Relaxed structures from a DFT study of interstitial H near the interface of GeO2 on Ge(001)

They can include metastable forms and reference structures, such as a clean host or a free molecule. Learned potentials proposed many of the starting structures, and made any amorphous part.

A periodic cell (Ge248H13O126, charge -1), relaxed in HSE06:
387
Lattice="11.3532 11.3532 0 -11.3532 11.3532 0 0.4811 -0.3806 28.5721" pbc="T T T"
O -3.173 13.403 0.002
H 4.365 9.194 0.052
H -6.999 9.327 0.097
O -6.268 16.164 0.134
O 4.973 16.251 0.146
O 6.028 11.572 0.546
O -5.536 11.94 0.572
O -2.794 8.262 0.827
O -8.172 14.198 0.85
O 3.151 14.198 0.846
O -2.737 19.623 0.827
H -0.192 5.436 1.026
H -0.194 16.825 1.091
Ge 1.993 7.421 1.291
Ge -1.603 9.497 1.333
Ge 7.24 12.634 1.278
Ge -4.136 12.735 1.324
Ge 2.078 18.805 1.341
Ge -9.373 13.024 1.428
Ge 1.949 13.02 1.42
Ge -1.546 20.836 1.353
Ge -1.17 4.368 1.52
Ge 3.848 9.145 1.475
Ge -7.466 9.195 1.531
Ge -7.048 15.402 1.513
Ge 4.272 15.393 1.522
Ge -1.17 15.751 1.575
Ge -3.914 18.484 1.558
Ge -3.903 7.123 1.668
Ge 0.182 2.757 2.747
Ge 2.944 5.648 2.745
Ge 0.183 8.394 2.669
Ge -8.303 11.197 2.721
Ge -2.754 11.207 2.676
Ge 3.035 11.169 2.672
Ge 8.648 11.198 2.684
Ge 0.218 19.739 2.691
Ge 5.741 8.353 2.83
Ge -5.441 14.145 2.844
Ge 0.173 14.114 2.763
Ge 5.908 14.083 2.771
Ge 2.953 16.994 2.786
Ge -5.605 8.366 2.89
Ge -2.616 5.586 3.02
Ge -2.662 16.98 3.007
Ge -1.255 1.27 4.103
Ge 1.514 9.883 4.139
Ge -1.28 12.625 4.099
Ge 4.477 12.591 4.132
Ge 1.555 4.201 4.183
Ge -9.824 9.887 4.164
Ge -4.162 9.874 4.194
Ge 7.191 9.857 4.154
Ge -6.862 12.615 4.169
Ge 1.546 15.55 4.204
Ge -4.104 4.128 4.272
Ge 4.408 6.915 4.265
Ge -1.148 7.039 4.268
Ge -4.099 15.53 4.321
Ge 4.409 18.264 4.298
Ge -1.157 18.392 4.263
Ge -8.335 14.086 5.537
Ge 3.024 14.073 5.526
Ge -2.641 2.688 5.595
Ge -8.389 8.426 5.594
Ge 2.963 8.426 5.568
Ge -2.678 8.454 5.578
Ge 5.849 11.247 5.643
Ge -11.232 11.258 5.61
Ge 0.113 11.257 5.594
Ge -2.643 14.053 5.608
Ge -2.681 19.815 5.571
Ge 0.203 5.582 5.681
Ge -5.507 11.259 5.678
Ge -5.546 16.905 5.715
Ge 0.185 16.935 5.688
Ge 5.826 16.873 5.696
Ge -1.251 4.138 7.026
Ge -4.081 7.007 7.002
Ge -6.954 9.821 7.032
Ge -1.288 9.847 7.042
Ge 4.399 9.821 7.01
Ge 10.06 9.85 7.044
Ge -9.778 12.691 6.974
Ge 1.571 12.687 6.963
Ge 7.283 12.658 7.043
Ge -1.252 15.491 7.043
Ge -4.084 18.38 7.01
Ge 1.608 7.008 7.065
Ge -4.068 12.671 7.062
Ge 4.397 15.449 7.056
Ge -6.963 15.462 7.067
Ge 1.596 18.359 7.072
Ge 0.177 2.73 8.443
Ge -2.682 5.578 8.413
Ge -5.51 8.402 8.437
Ge 0.142 8.41 8.445
Ge 5.839 8.419 8.442
Ge -8.381 11.264 8.408
Ge 2.977 11.262 8.394
Ge 0.184 14.08 8.445
Ge -2.689 16.94 8.419
Ge 3.002 5.565 8.486
Ge -2.678 11.251 8.496
Ge 8.67 11.254 8.497
Ge -5.513 14.072 8.468
Ge 5.846 14.061 8.458
Ge 3.006 16.912 8.475
Ge 0.133 19.766 8.451
Ge -4.096 4.173 9.836
Ge -9.781 9.839 9.834
Ge 1.583 9.837 9.824
Ge -6.965 12.655 9.849
Ge 4.391 12.653 9.843
Ge -4.101 15.537 9.842
Ge -1.234 1.32 9.883
Ge 1.571 4.14 9.894
Ge -6.911 6.984 9.873
Ge -1.282 6.979 9.857
Ge 4.443 6.99 9.876
Ge -4.115 9.819 9.888
Ge 7.233 9.831 9.897
Ge -1.229 12.67 9.881
Ge 1.58 15.493 9.892
Ge -1.287 18.338 9.867
Ge -2.659 2.785 11.25
Ge -2.659 14.14 11.24
Ge 0.179 -0.128 11.289
Ge 3.006 2.715 11.31
Ge -5.511 5.55 11.291
Ge 0.13 5.565 11.281
Ge 5.836 5.557 11.301
Ge -8.345 8.439 11.253
Ge -2.69 8.392 11.302
Ge 3.01 8.44 11.255
Ge 8.654 8.399 11.31
Ge -5.582 11.23 11.273
Ge 0.192 11.222 11.276
Ge 5.77 11.243 11.286
Ge 3.017 14.07 11.307
Ge 0.14 16.922 11.278
Ge 1.579 7.007 12.622
Ge -4.149 12.728 12.556
Ge 7.202 12.74 12.579
Ge 1.584 18.365 12.63
Ge 1.615 1.251 12.724
Ge 4.415 4.149 12.733
Ge -1.26 4.157 12.743
Ge -4.124 6.97 12.72
Ge 7.22 6.98 12.73
Ge -1.219 9.802 12.687
Ge 10.115 9.81 12.704
Ge 1.621 12.606 12.713
Ge -1.255 15.512 12.729
Ge 4.423 15.506 12.733
Ge -6.984 9.838 12.76
Ge 4.37 9.839 12.763
Ge -2.724 11.316 13.889
Ge 8.605 11.316 13.924
Ge 0.204 2.68 14.092
Ge 2.943 5.602 14.075
Ge -5.581 8.372 14.137
Ge 0.234 8.375 14.127
Ge -5.508 14.044 14.114
Ge 0.21 14.037 14.076
Ge 5.857 14.075 14.138
Ge -2.687 16.947 14.139
Ge 2.961 16.964 14.079
Ge 0.228 19.736 14.126
Ge -2.69 5.596 14.156
Ge 5.76 8.378 14.158
Ge -8.374 11.232 14.282
Ge 2.979 11.235 14.274
Ge -4.053 9.864 15.304
Ge 7.266 9.873 15.357
Ge -1.29 12.604 15.377
Ge 10.05 12.611 15.397
Ge 1.609 4.124 15.489
Ge -1.188 6.962 15.546
Ge -4.093 15.479 15.512
Ge 1.604 15.489 15.474
Ge -1.2 18.323 15.536
Ge -4.099 4.162 15.569
Ge 4.238 7.024 15.603
Ge -6.841 12.62 15.641
Ge 4.5 12.639 15.626
Ge 4.264 18.388 15.608
Ge 1.547 9.771 15.726
Ge 1.538 21.126 15.732
Ge -2.203 8.937 16.561
Ge 9.147 8.941 16.57
Ge -0.477 10.759 16.727
Ge 10.868 10.766 16.741
Ge -2.416 2.892 16.819
Ge 5.64 5.431 16.778
Ge -2.409 14.239 16.788
Ge 3.327 3.045 16.907
Ge -0.017 5.272 16.891
Ge -5.329 11.139 16.893
Ge 5.977 11.178 16.931
Ge 3.319 14.409 16.885
Ge -0.022 16.636 16.87
Ge 5.627 16.815 16.865
O -1.258 4.101 17.337
Ge 2.936 8.397 17.298
O -1.27 15.468 17.298
Ge 2.949 19.754 17.281
O 4.499 4.259 17.491
O 4.467 15.623 17.494
H -4.43 11.992 17.788
H 6.883 12.033 17.816
O 6.541 6.454 17.932
H 0.592 5.671 18.214
O -4.964 6.41 18.157
O -2.941 8.774 18.168
O 8.468 8.772 18.201
H 0.593 17.018 18.194
O 2.503 2.44 18.348
O -2.874 13.522 18.336
O 2.568 13.776 18.349
Ge -6.648 9.728 18.38
Ge 4.668 9.748 18.417
O -0.536 11.46 18.36
O 10.767 11.451 18.382
O 8.438 13.517 18.353
O 2.068 7.469 18.6
O 2.127 18.776 18.578
O -7.378 11.073 19.258
O -0.68 7.492 19.371
O 3.841 10.902 19.443
O -0.616 18.787 19.377
Ge 6.433 7.151 19.524
O 5.625 8.715 19.52
O -4.612 15.274 19.498
O -5.829 8.725 19.592
O 6.7 15.235 19.573
Ge -5.009 7.194 19.719
Ge -2.175 8.368 19.676
Ge -2.108 19.662 19.689
O 1.103 21.057 19.658
O 1.062 9.724 19.802
Ge -3.121 14.394 19.822
Ge 1.009 19.325 19.826
Ge 0.946 7.988 19.855
Ge 11.071 10.734 19.937
Ge -0.326 10.774 19.942
Ge 8.196 14.349 19.862
Ge 2.549 2.903 20.031
Ge 2.56 14.306 20.01
O -1.782 3.98 20.235
O 3.803 4.072 20.241
O -1.756 15.39 20.212
O 1.054 15.106 20.304
O 3.813 15.476 20.295
O 1.049 3.681 20.411
O -3.415 7.425 20.432
O -3.381 18.686 20.364
O 5.43 6.146 20.525
O -1.703 9.836 20.502
O 9.736 9.757 20.543
Ge -5.9 15.764 20.606
Ge 5.466 15.752 20.715
O -5.773 6.127 20.881
Ge -7.383 11.575 20.915
O 0.157 0.659 20.988
Ge 3.838 11.589 21.04
O 0.039 12.091 20.977
O -8.528 12.87 21.04
O 2.718 12.913 21.026
O -3.345 13.288 21.144
O 7.95 13.234 21.176
Ge -0.424 3.86 21.322
H 5.491 8.956 21.311
O -5.783 12.109 21.338
O 5.471 12.139 21.305
Ge -0.382 15.287 21.276
O 1.245 7.507 21.498
O 1.331 18.953 21.491
O -7.812 10.213 21.895
O -0.349 16.822 22.033
O -0.446 5.382 22.111
Ge -4.808 13.328 22.103
Ge 6.487 13.271 22.135
O -5.465 14.946 22.087
O 3.352 10.442 22.229
O 5.864 14.909 22.192
O 5.69 8.878 22.258
O -0.679 2.681 22.568
O -5.65 8.404 22.586
O -0.552 14.165 22.591
Ge -0.028 1.07 22.675
Ge -0.126 12.483 22.665
Ge 0.385 6.719 22.821
Ge 0.534 18.081 22.807
Ge -6.9 9.498 23.189
Ge 4.409 9.483 23.276
O 10.223 11.276 23.322
O -1.338 11.437 23.294
Ge 6.363 6.432 23.405
O -1.001 7.565 23.537
O 1.423 1.062 23.631
O 3.499 14.02 23.575
O 3.466 3.048 23.694
O -3.656 6.406 23.725
O 1.254 12.307 23.713
O -4.401 12.937 23.733
O -0.729 18.882 23.713
Ge -5.218 7.183 23.785
O 6.843 12.85 23.764
O 1.854 17.544 23.823
H 3.744 3.974 23.926
H 3.98 14.784 23.908
O -3.235 17.265 23.898
O 3.302 8.414 24.035
O 4.725 17.491 23.994
O 4.323 5.622 24.097
O 1.497 6.336 24.079
O -8.079 8.618 24.12
O -6.289 10.833 24.13
O 5.069 10.616 24.435
Ge 2.176 2.336 24.577
Ge -2.131 6.744 24.604
Ge 3.164 6.749 24.595
O 7.984 10.391 24.597
Ge -4.787 11.515 24.649
Ge 2.203 13.471 24.594
Ge 3.246 18.285 24.569
O 6.178 7.808 24.671
O -3.419 10.429 24.669
Ge 6.58 11.412 24.703
Ge -1.894 17.954 24.716
O 0.931 3.516 24.888
Ge 9.587 11.041 24.935
Ge -1.814 11.12 24.946
O -1.336 5.283 25.135
O 1.248 14.836 25.055
O -5.308 8.254 25.175
O -0.843 16.701 25.336
O -0.813 9.847 25.578
O 10.471 9.744 25.674
H 9.575 12.312 25.76
H -1.825 12.354 25.823
O 2.931 12.668 25.95
Ge -0.131 4.331 25.973
O -2.625 7.682 26.009
O -8.527 12.891 25.995
O -2.586 18.933 26.019
Ge 7.028 7.819 26.164
Ge 0.164 15.598 26.163
O -4.954 12.069 26.296
O 3.144 18.105 26.302
O 3 6.855 26.363
O 6.47 11.981 26.355
Ge -4.257 8.048 26.532
O -9.642 10.214 26.484
O 1.748 10.069 26.625
O -1.009 3.042 26.786
O -0.801 14.336 26.913
Ge 0.225 20.78 26.946
Ge 0.151 9.448 26.951
O 0.549 19.072 27.041
O 6.37 6.467 27.073
O 0.325 7.729 27.1
O 6.654 9.239 27.145
Ge 2.685 11.436 27.126
Ge -8.687 11.541 27.056
O 0.835 5.109 27.211
O -4.935 6.637 27.289
O 1.134 16.391 27.397
Ge 1.671 6.647 27.456
O -4.464 9.485 27.497
O -7.155 10.805 27.482
Ge 5.955 10.79 27.511
Ge 1.86 17.992 27.503
Ge -5.421 10.97 27.553
O -3.164 15.676 27.634
O -3.281 4.329 27.702
O 4.215 10.829 27.68
Ge -2.011 3.226 28.21
Ge -1.934 14.584 28.24
Ge -4.376 16.766 28.303
Ge -4.42 5.436 28.449
O -0.593 9.977 28.45
O -9.549 12.052 28.488
O 1.765 12.075 28.47
O 8.626 12.999 28.531
O -0.44 21.275 28.491
